Relaxed crystal structures

Y3InTe2 (Immm), relaxed in r2SCAN+rVV10:
{"group": "Immm", "cell": {"a": 4.239, "b": 6.17, "c": 13.441}, "sites": [["Y", "2a", 0, 0, 0], ["Y", "4i", 0, 0, 0.3377], ["In", "2d", 0.5, 0, 0.5], ["Te", "4j", 0.5, 0, 0.1694]]}

InSn3Te4 (P4/mmm), relaxed in r2SCAN+rVV10:
{"group": "P4/mmm", "cell": {"a": 4.441, "c": 12.666}, "sites": [["In", "1a", 0, 0, 0], ["Sn", "1b", 0, 0, 0.5], ["Sn", "2h", 0.5, 0.5, 0.2505], ["Te", "1c", 0.5, 0.5, 0], ["Te", "1d", 0.5, 0.5, 0.5], ["Te", "2g", 0, 0, 0.2495]]}

Sm5In2Te2 (Cmce), relaxed in r2SCAN+rVV10:
{"group": "Cmce", "cell": {"a": 15.724, "b": 8.261, "c": 8.232}, "sites": [["Sm", "4a", 0, 0, 0], ["Sm", "16g", 0.135, 0.1698, 0.3321], ["In", "8f", 0, 0.1265, 0.6258], ["Te", "8d", 0.2029, 0, 0]]}

Y5InTe4 (Immm), relaxed in r2SCAN+rVV10:
{"group": "Immm", "cell": {"a": 4.318, "b": 6.147, "c": 21.992}, "sites": [["Y", "2a", 0, 0, 0], ["Y", "4i", 0, 0, 0.2006], ["Y", "4i", 0, 0, 0.4039], ["In", "2d", 0.5, 0, 0.5], ["Te", "4j", 0.5, 0, 0.1019], ["Te", "4j", 0.5, 0, 0.3013]]}
